Relaxed structures: Cmcm ZrSi2(010) on Pnma CaZrO3(010)

5 cells of ZrSi2(010) on 2 of CaZrO3(010), with [201] along [101]; the film is strained by −0.9% and −3.9% in the plane and +2.2% along its normal. The learned potential PET-MAD placed the film on the substrate, for up to three pairs of terminations. DFT then relaxed up to 6 Å on each side of the interface, with the rest of the substrate held and the rest of the film rigid, and the same atoms of each slab alone.

The interface (20 Ca, 60 O, 40 Si and 40 Zr atoms), relaxed in r2SCAN+rVV10:
160
Lattice="5.572 5.7655 0 -5.572 5.7655 0 0 0 48" pbc="T T F"
O -2.251 2.58 7.286
O -0.535 5.459 7.286
O 5.037 5.459 7.286
O -2.251 8.345 7.286
Ca -0.14 3.229 7.466
Ca -2.643 6.112 7.465
Ca 2.929 6.112 7.465
Ca -0.14 8.995 7.466
O 1.045 1.763 8.806
O -3.831 4.645 8.804
O 1.741 4.645 8.804
O 1.045 7.529 8.806
Zr 2.767 2.892 9.221
Zr -5.551 5.776 9.221
Zr 0.021 5.776 9.221
Zr 2.767 8.657 9.221
O -1.034 3.946 9.642
O -1.749 6.83 9.645
O 3.823 6.83 9.645
O -1.034 9.712 9.642
Ca -0.058 2.579 11.269
O 2.19 3.131 11.264
Ca -2.729 5.461 11.27
Ca 2.843 5.461 11.27
O -4.976 6.013 11.264
O 0.596 6.013 11.264
Ca -0.058 8.345 11.269
O 2.19 8.896 11.264
O -1.096 4.034 12.794
O -1.69 6.916 12.794
O 3.882 6.916 12.794
O -1.096 9.799 12.794
Zr 0 0 13.248
Zr -2.786 2.883 13.248
Zr 2.786 2.883 13.248
Zr 0 5.766 13.248
O 1.096 1.732 13.702
O -3.882 4.615 13.702
O 1.69 4.615 13.702
O 1.096 7.497 13.702
O -2.189 2.644 15.247
Ca 0.075 3.185 15.247
O -0.597 5.527 15.247
O 4.975 5.527 15.247
Ca -2.861 6.067 15.247
Ca 2.711 6.067 15.247
O -2.189 8.409 15.247
Ca 0.075 8.95 15.247
O 1.096 1.732 16.793
O -3.882 4.615 16.793
O 1.69 4.615 16.793
O 1.096 7.497 16.793
Zr 0 0 17.247
Zr -2.786 2.883 17.247
Zr 2.786 2.883 17.247
Zr 0 5.766 17.247
O -1.096 4.034 17.701
O -1.69 6.916 17.701
O 3.882 6.916 17.701
O -1.096 9.799 17.701
Ca -0.075 2.581 19.247
O 2.189 3.122 19.247
Ca -2.711 5.464 19.247
Ca 2.861 5.464 19.247
O -4.975 6.004 19.247
O 0.597 6.004 19.247
Ca -0.075 8.346 19.247
O 2.189 8.887 19.247
O -1.102 4.047 20.75
O -1.695 6.926 20.811
O 3.903 6.919 20.761
O -1.094 9.786 20.819
Zr -2.775 2.877 21.235
Zr -5.556 5.77 21.233
Zr -0.001 5.755 21.23
Zr 2.772 2.882 21.252
O 1.096 7.503 21.64
O 1.102 1.727 21.729
O -3.864 4.626 21.665
O 1.683 4.608 21.705
O -2.155 2.617 23.224
O -0.608 5.547 23.226
O 4.969 5.495 23.227
Ca 0.037 8.941 23.152
Ca 0.121 3.178 23.336
Ca 2.716 6.016 23.268
Ca -2.86 6.097 23.264
O -2.216 8.438 23.316
O -3.965 4.506 24.579
O 1.123 7.443 24.576
O 1.154 1.631 24.803
O 1.642 4.525 24.812
Zr 2.687 8.68 25.126
Zr -0.012 5.857 25.172
Zr 0.024 11.505 25.168
Zr -2.739 8.665 25.329
O -0.981 3.87 25.391
O 3.691 6.705 25.381
O -1.783 6.743 25.655
O -0.99 9.711 25.713
Si -0.788 3.899 27.11
Si 3.572 6.534 27.099
Si 0.549 7.553 27.604
Si -4.007 5.165 27.688
Zr -0.769 9.862 28.015
Zr -1.778 6.396 28.053
Si 2.558 2.898 28.181
Zr 1.439 5.186 28.224
Zr 0.353 1.688 28.283
Zr 2.663 8.693 28.381
Si -1.283 8.098 30.331
Si -1.277 2.295 30.429
Si 0.918 3.468 30.38
Si 3.152 4.64 30.376
Si -2.391 4.672 30.371
Si -0.186 5.787 30.364
Si 5.37 5.753 30.35
Si -3.526 6.915 30.374
Si 2.039 6.931 30.392
Si 0.915 9.242 30.397
Zr 2.601 2.893 32.547
Zr -0.742 4.046 32.547
Zr -4.085 5.199 32.547
Zr 3.715 6.352 32.547
Zr 0.372 7.505 32.547
Si 0.372 1.74 33.391
Si 1.486 5.199 33.391
Si -1.857 6.352 33.391
Si 2.6 8.659 33.391
Si -0.743 9.812 33.391
Si -1.299 2.317 34.942
Si 3.158 4.623 34.942
Si -0.185 5.777 34.942
Si -3.528 6.93 34.942
Si 0.929 9.236 34.942
Zr 0.93 3.47 35.784
Zr -2.413 4.623 35.784
Zr 5.387 5.777 35.784
Zr 2.044 6.93 35.784
Zr -1.299 8.083 35.784
Si 0.369 1.743 37.932
Si 1.483 5.202 37.932
Si -1.86 6.355 37.932
Si 2.598 8.661 37.932
Si -0.746 9.815 37.932
Si 2.601 2.896 37.957
Si -0.742 4.049 37.957
Si -4.085 5.202 37.957
Si 3.715 6.355 37.957
Si 0.372 7.508 37.957
Zr -1.306 2.318 40.075
Zr 3.152 4.624 40.075
Zr -0.191 5.777 40.075
Zr -3.535 6.931 40.075
Zr 0.923 9.237 40.075
Si 0.922 3.47 40.749
Si -2.421 4.624 40.749
Si 5.38 5.777 40.749
Si 2.037 6.93 40.749
Si -1.306 8.083 40.749

The strained slab of Cmcm ZrSi2(010) alone (40 Si and 20 Zr atoms), relaxed in r2SCAN+rVV10:
60
Lattice="5.572 5.7655 0 -5.572 5.7655 0 0 0 26.88" pbc="T T F"
Si 2.655 2.905 6.856
Si -0.688 4.058 6.856
Si -4.031 5.211 6.856
Si 3.77 6.364 6.856
Si 0.426 7.517 6.856
Zr 0.427 1.752 7.531
Zr 1.542 5.212 7.531
Zr -1.801 6.365 7.531
Zr 2.656 8.671 7.531
Zr -0.687 9.824 7.531
Si 0.988 3.484 9.649
Si -2.356 4.638 9.649
Si 5.445 5.791 9.649
Si 2.102 6.944 9.649
Si -1.241 8.097 9.649
Si -1.242 2.332 9.674
Si 3.216 4.638 9.674
Si -0.127 5.791 9.674
Si -3.47 6.944 9.674
Si 0.987 9.251 9.674
Zr 2.659 2.909 11.822
Zr -0.684 4.062 11.822
Zr -4.027 5.215 11.822
Zr 3.773 6.368 11.822
Zr 0.43 7.521 11.822
Si 0.43 1.756 12.665
Si 1.544 5.215 12.665
Si -1.799 6.368 12.665
Si 2.658 8.674 12.665
Si -0.685 9.827 12.665
Si -1.241 2.333 14.217
Si 3.216 4.639 14.217
Si -0.127 5.792 14.217
Si -3.47 6.945 14.217
Si 0.987 9.252 14.217
Zr 0.988 3.486 15.059
Zr -2.355 4.639 15.059
Zr 5.445 5.792 15.059
Zr 2.102 6.945 15.059
Zr -1.241 8.098 15.059
Si 0.427 1.758 17.207
Si 2.659 2.911 17.232
Si -0.684 4.064 17.232
Si -4.027 5.218 17.232
Si 1.541 5.218 17.207
Si -1.802 6.371 17.207
Si 3.773 6.371 17.232
Si 0.43 7.524 17.232
Si 2.655 8.677 17.207
Si -0.688 9.83 17.207
Zr -1.248 2.334 19.35
Zr 3.21 4.64 19.35
Zr -0.133 5.793 19.35
Zr -3.477 6.946 19.35
Zr 0.981 9.252 19.35
Si 0.98 3.486 20.024
Si -2.363 4.639 20.024
Si 5.438 5.792 20.024
Si 2.095 6.945 20.024
Si -1.248 8.098 20.024

The interface (20 Ca, 60 O, 40 Si and 40 Zr atoms), relaxed in r2SCAN+rVV10:
160
Lattice="5.572 5.7655 0 -5.572 5.7655 0 0 0 48" pbc="T T F"
O -2.251 2.58 7.419
O -0.535 5.459 7.419
O 5.037 5.459 7.419
O -2.251 8.345 7.419
Ca -0.14 3.229 7.599
Ca -2.643 6.112 7.597
Ca 2.929 6.112 7.597
Ca -0.14 8.995 7.599
O 1.045 1.763 8.939
O -3.831 4.645 8.936
O 1.741 4.645 8.936
O 1.045 7.529 8.939
Zr 2.767 2.892 9.354
Zr -5.551 5.776 9.354
Zr 0.021 5.776 9.354
Zr 2.767 8.657 9.354
O -1.034 3.946 9.775
O -1.749 6.83 9.777
O 3.823 6.83 9.777
O -1.034 9.712 9.775
Ca -0.058 2.579 11.402
O 2.19 3.131 11.396
Ca -2.729 5.461 11.403
Ca 2.843 5.461 11.403
O -4.976 6.013 11.397
O 0.596 6.013 11.397
Ca -0.058 8.345 11.402
O 2.19 8.896 11.396
O -1.096 4.034 12.927
O -1.69 6.916 12.927
O 3.882 6.916 12.927
O -1.096 9.799 12.927
Zr 0 0 13.381
Zr -2.786 2.883 13.381
Zr 2.786 2.883 13.381
Zr 0 5.766 13.381
O 1.096 1.732 13.835
O -3.882 4.615 13.835
O 1.69 4.615 13.835
O 1.096 7.497 13.835
O -2.189 2.644 15.38
Ca 0.075 3.185 15.38
O -0.597 5.527 15.38
O 4.975 5.527 15.38
Ca -2.861 6.067 15.38
Ca 2.711 6.067 15.38
O -2.189 8.409 15.38
Ca 0.075 8.95 15.38
O 1.096 1.732 16.926
O -3.882 4.615 16.926
O 1.69 4.615 16.926
O 1.096 7.497 16.926
Zr 0 0 17.38
Zr -2.786 2.883 17.38
Zr 2.786 2.883 17.38
Zr 0 5.766 17.38
O -1.096 4.034 17.834
O -1.69 6.916 17.834
O 3.882 6.916 17.834
O -1.096 9.799 17.834
Ca -0.075 2.581 19.38
O 2.189 3.122 19.38
Ca -2.711 5.464 19.38
Ca 2.861 5.464 19.38
O -4.975 6.004 19.38
O 0.597 6.004 19.38
Ca -0.075 8.346 19.38
O 2.189 8.887 19.38
O -1.652 6.935 20.837
O -1.102 9.822 20.86
O -1.086 4.008 20.965
O 3.87 6.9 21.024
Zr -2.789 2.894 21.415
Zr 0.022 5.77 21.361
Zr -2.773 8.634 21.351
Zr 0.011 11.501 21.38
O 1.094 1.731 21.818
O -3.886 4.601 21.849
O 1.728 4.64 21.755
O 1.109 7.488 21.924
O -0.631 5.58 23.312
Ca 2.838 6.103 23.311
O -2.097 8.37 23.302
Ca -0.016 3.194 23.351
O 5.02 5.386 23.408
Ca -2.916 6.027 23.436
O -2.28 2.716 23.466
Ca 0.167 8.899 23.498
O 1.652 4.658 24.62
O 1.093 1.571 24.811
Zr 2.575 2.923 25.108
O -3.772 4.669 25.198
Zr 0 5.936 25.23
O -1.925 6.688 25.509
O 1.157 7.631 25.514
Zr -0.119 11.322 25.461
Zr -2.445 3.041 25.647
O -0.663 4.055 25.694
O 4.002 6.926 25.777
O -1.246 9.573 25.762
Zr -3.115 5.935 27.125
Zr 1.029 7.939 27.742
Zr -0.087 4.448 27.872
Zr -2.01 9.25 27.92
Zr 4.386 6.914 27.971
Si 1.214 2.246 28.242
Si -2.377 3.476 28.407
Si 0.234 10.507 28.358
Si 2.171 5.652 28.533
Si -1.11 6.802 28.573
Si -0.556 2.832 29.997
Si 3.936 5.111 30.05
Si -2.838 7.437 29.987
Si 0.547 6.253 30.105
Si 1.628 9.723 30.09
Zr 1.671 3.964 30.945
Zr -1.704 5.121 30.933
Zr -5.019 6.276 30.941
Zr 2.772 7.435 30.945
Zr -0.579 8.559 30.962
Si 1.101 2.237 33.098
Si -2.242 3.39 33.098
Si -0.014 4.543 33.114
Si -3.357 5.696 33.114
Si 2.215 5.696 33.098
Si -1.128 6.849 33.098
Si 4.444 6.849 33.114
Si 1.1 8.002 33.114
Si -2.243 9.155 33.114
Si -0.014 10.309 33.098
Zr -0.572 2.813 35.27
Zr 3.885 5.12 35.27
Zr 0.542 6.273 35.27
Zr -2.801 7.426 35.27
Zr 1.657 9.732 35.27
Si 1.656 3.967 36.114
Si -1.687 5.12 36.114
Si -5.03 6.273 36.114
Si 2.77 7.426 36.114
Si -0.573 8.579 36.114
Si -0.016 4.541 37.681
Si -3.359 5.694 37.681
Si 4.442 6.847 37.681
Si 1.099 8.001 37.681
Si -2.245 9.154 37.681
Zr 1.1 2.234 38.453
Zr -2.243 3.387 38.453
Zr 2.215 5.693 38.453
Zr -1.128 6.846 38.453
Zr -0.014 10.306 38.453
Si -0.573 2.815 40.666
Si 1.662 3.966 40.654
Si -1.681 5.119 40.654
Si 3.885 5.121 40.666
Si -5.024 6.272 40.654
Si 0.542 6.274 40.666
Si -2.801 7.427 40.666
Si 2.776 7.425 40.654
Si -0.567 8.578 40.654
Si 1.656 9.733 40.666

The strained slab of Cmcm ZrSi2(010) alone (40 Si and 20 Zr atoms), relaxed in r2SCAN+rVV10:
60
Lattice="5.572 5.7655 0 -5.572 5.7655 0 0 0 25.92" pbc="T T F"
Zr -0.941 1.08 6.557
Zr 0.172 4.538 6.558
Zr -3.173 5.691 6.558
Zr 1.285 8.003 6.558
Zr -2.056 9.154 6.558
Si -2.057 3.386 7.05
Si 2.4 5.695 7.037
Si -0.943 6.845 7.041
Si 1.288 2.234 7.054
Si 0.171 10.306 7.071
Si -0.386 2.81 8.683
Si -3.725 3.963 8.687
Si 4.066 5.119 8.684
Si 0.73 6.27 8.677
Si -2.612 7.422 8.681
Zr 1.843 3.963 9.6
Zr -1.498 5.117 9.6
Zr -4.843 6.269 9.599
Zr 2.957 7.423 9.6
Zr -0.385 8.577 9.599
Si 1.287 2.234 11.744
Si -2.056 3.387 11.744
Si 2.401 5.694 11.744
Si -0.942 6.847 11.744
Si 0.172 10.306 11.744
Si -0.942 1.081 11.76
Si 0.172 4.54 11.76
Si -3.171 5.693 11.76
Si 1.286 8 11.76
Si -2.057 9.153 11.76
Zr -0.386 2.811 13.916
Zr -3.729 3.964 13.916
Zr 4.072 5.117 13.916
Zr 0.728 6.27 13.916
Zr -2.615 7.423 13.916
Si 1.842 3.964 14.76
Si -1.501 5.117 14.76
Si -4.844 6.27 14.76
Si 2.957 7.423 14.76
Si -0.387 8.576 14.76
Si -0.944 1.079 16.328
Si 0.17 4.538 16.328
Si -3.173 5.692 16.328
Si 1.285 7.998 16.328
Si -2.059 9.151 16.328
Zr 1.286 2.231 17.099
Zr -2.057 3.384 17.099
Zr 2.401 5.691 17.099
Zr -0.942 6.844 17.099
Zr 0.172 10.303 17.099
Si -0.387 2.812 19.313
Si -3.73 3.965 19.313
Si 1.848 3.963 19.3
Si -1.495 5.116 19.3
Si 4.071 5.118 19.313
Si -4.838 6.269 19.3
Si 0.728 6.271 19.313
Si -2.615 7.424 19.313
Si 2.962 7.422 19.3
Si -0.381 8.575 19.3

The interface (20 Ca, 60 O, 40 Si and 40 Zr atoms), relaxed in r2SCAN+rVV10:
160
Lattice="5.572 5.7655 0 -5.572 5.7655 0 0 0 48" pbc="T T F"
O -1.06 3.982 7.049
O -1.06 9.748 7.049
O -1.725 6.866 7.051
O 3.847 6.866 7.051
Zr -2.662 2.891 7.474
Zr -0.125 5.772 7.474
Zr 5.446 5.772 7.474
Zr -2.662 8.656 7.474
O 1.19 1.575 7.83
O -3.976 4.459 7.83
O 1.596 4.459 7.83
O 1.19 7.341 7.83
Ca 0.138 3.135 9.271
Ca -2.925 6.018 9.269
Ca 2.647 6.018 9.269
Ca 0.138 8.901 9.271
O -2.163 2.646 9.386
O -0.623 5.529 9.386
O 4.949 5.529 9.386
O -2.163 8.411 9.386
O 1.104 1.714 10.91
O -3.89 4.597 10.91
O 1.682 4.597 10.91
O 1.104 7.48 10.91
Zr 0.004 5.747 11.395
Zr -2.79 8.63 11.393
Zr 2.782 8.63 11.393
Zr 0.004 11.513 11.395
O -1.096 4.034 11.838
O -1.69 6.916 11.838
O 3.882 6.916 11.838
O -1.096 9.799 11.838
Ca -0.075 2.581 13.383
O 2.189 3.122 13.383
Ca -2.711 5.464 13.383
Ca 2.861 5.464 13.383
O -4.975 6.004 13.383
O 0.597 6.004 13.383
Ca -0.075 8.346 13.383
O 2.189 8.887 13.383
O -1.096 4.034 14.929
O -1.69 6.916 14.929
O 3.882 6.916 14.929
O -1.096 9.799 14.929
Zr 0 0 15.383
Zr -2.786 2.883 15.383
Zr 2.786 2.883 15.383
Zr 0 5.766 15.383
O 1.096 1.732 15.837
O -3.882 4.615 15.837
O 1.69 4.615 15.837
O 1.096 7.497 15.837
O -2.189 2.644 17.383
Ca 0.075 3.185 17.383
O -0.597 5.527 17.383
O 4.975 5.527 17.383
Ca -2.861 6.067 17.383
Ca 2.711 6.067 17.383
O -2.189 8.409 17.383
Ca 0.075 8.95 17.383
O 1.096 1.732 18.928
O -3.882 4.615 18.928
O 1.69 4.615 18.928
O 1.096 7.497 18.928
Zr 0 0 19.382
Zr -2.786 2.883 19.382
Zr 2.786 2.883 19.382
Zr 0 5.766 19.382
O -1.096 4.034 19.836
O -1.69 6.916 19.836
O 3.882 6.916 19.836
O -1.096 9.799 19.836
Ca -0.082 2.596 21.329
Ca 2.826 5.479 21.35
O 2.165 8.898 21.347
O 2.193 3.116 21.408
Ca -2.694 5.446 21.351
O -4.965 6.022 21.404
O 0.597 6.001 21.354
Ca -0.058 8.33 21.403
O -1.113 4.035 22.806
O -1.736 6.895 22.944
O 3.868 6.874 22.88
O -1.078 9.765 23.022
Zr -0.008 0.039 23.376
Zr -2.742 2.902 23.387
Zr 2.764 2.883 23.394
Zr -0.03 5.743 23.414
O 1.104 7.475 23.789
O -3.935 4.584 23.86
O 1.683 4.574 23.873
O 1.101 1.71 23.957
Ca -2.758 6.033 25.201
Ca 2.691 6.187 25.188
Ca 0.106 8.98 25.206
O -2.151 2.588 25.258
O -0.636 5.454 25.273
Ca -0.035 3.252 25.434
O 4.908 5.542 25.424
O -2.112 8.32 25.437
Si 4.863 5.739 27.151
Si -2.16 8.315 27.173
Si 1.223 6.97 27.737
Si -3.269 4.636 27.804
Zr -2.069 2.319 28.398
Si 0.193 3.549 28.436
Zr -1.009 5.864 28.446
Zr 2.445 4.743 28.514
Zr -4.244 6.992 28.504
Zr 0.133 9.261 28.554
Si -0.379 1.798 30.643
Si 1.857 2.97 30.633
Si -1.512 4.102 30.606
Si -4.838 5.253 30.625
Si 0.733 5.28 30.641
Si 2.973 6.423 30.609
Si -0.401 7.553 30.616
Si 1.844 8.707 30.629
Si -2.619 6.42 30.653
Si -1.495 9.884 30.66
Zr 0.172 3.532 32.805
Zr -3.171 4.685 32.805
Zr 4.63 5.838 32.805
Zr 1.287 6.991 32.805
Zr -2.056 8.144 32.805
Si -2.057 2.379 33.648
Si 2.401 4.685 33.648
Si -0.942 5.838 33.648
Si -4.285 6.991 33.648
Si 0.172 9.297 33.648
Si -0.385 1.803 35.2
Si 0.73 5.263 35.2
Si -2.614 6.416 35.2
Si 1.844 8.722 35.2
Si -1.499 9.875 35.2
Zr 1.845 2.956 36.042
Zr -1.499 4.109 36.042
Zr -4.842 5.262 36.042
Zr 2.959 6.415 36.042
Zr -0.384 7.569 36.042
Si -2.06 2.382 38.19
Si 0.172 3.535 38.215
Si -3.171 4.688 38.215
Si 2.398 4.688 38.19
Si -0.945 5.841 38.19
Si 4.63 5.841 38.215
Si -4.289 6.994 38.19
Si 1.287 6.994 38.215
Si -2.056 8.147 38.215
Si 0.169 9.3 38.19
Zr -0.391 1.804 40.333
Zr 0.723 5.263 40.333
Zr -2.62 6.416 40.333
Zr 1.838 8.723 40.333
Zr -1.506 9.876 40.333
Si 1.837 2.956 41.007
Si -1.506 4.109 41.007
Si -4.849 5.263 41.007
Si 2.952 6.416 41.007
Si -0.392 7.569 41.007
